Relaxed structures: MoTeS on Bi2Te2S

In the stack, the two sheets are strained by up to about 3% to share a cell.

The stack (Bi8Mo7S11Te15), relaxed in r2SCAN+rVV10:
41
Lattice="8.6812 0 0 -4.3406 7.5181 0 0 0 27.8991" pbc="T T F"
Te 0 0 7.075
Te 4.339 0.001 7.076
Te 2.172 3.759 7.076
Te 6.51 3.758 7.076
Bi -0.002 2.505 8.817
Bi 4.339 2.506 8.813
Bi -2.17 6.268 8.816
Bi 2.173 6.263 8.817
S 2.169 1.248 10.52
S 6.518 1.253 10.519
S 0.002 5.012 10.519
S 4.333 5.017 10.52
Bi 4.342 0.001 12.236
Bi 8.677 0.001 12.237
Bi 2.171 3.762 12.242
Bi 6.512 3.754 12.234
Te -0.015 2.515 13.982
Te 4.343 2.508 13.991
Te -2.153 6.266 13.969
Te 2.166 6.253 13.986
S 4.03 0.88 17.51
S 0.937 1.953 17.522
S 6.51 3.037 17.504
S 3.41 4.109 17.505
S 0.307 5.183 17.498
S -2.799 6.256 17.534
S 2.798 7.339 17.515
Mo 0.309 0.172 19.019
Mo 5.891 1.246 19.002
Mo 2.794 2.318 19.005
Mo -0.309 3.393 19
Mo 5.267 4.463 19.008
Mo 2.169 5.543 18.999
Mo -0.93 6.611 19.007
Te 4.032 0.885 20.926
Te 0.933 1.965 20.93
Te 6.513 3.033 20.924
Te 3.407 4.111 20.926
Te 0.312 5.18 20.923
Te -2.79 6.252 20.934
Te 2.784 7.33 20.929
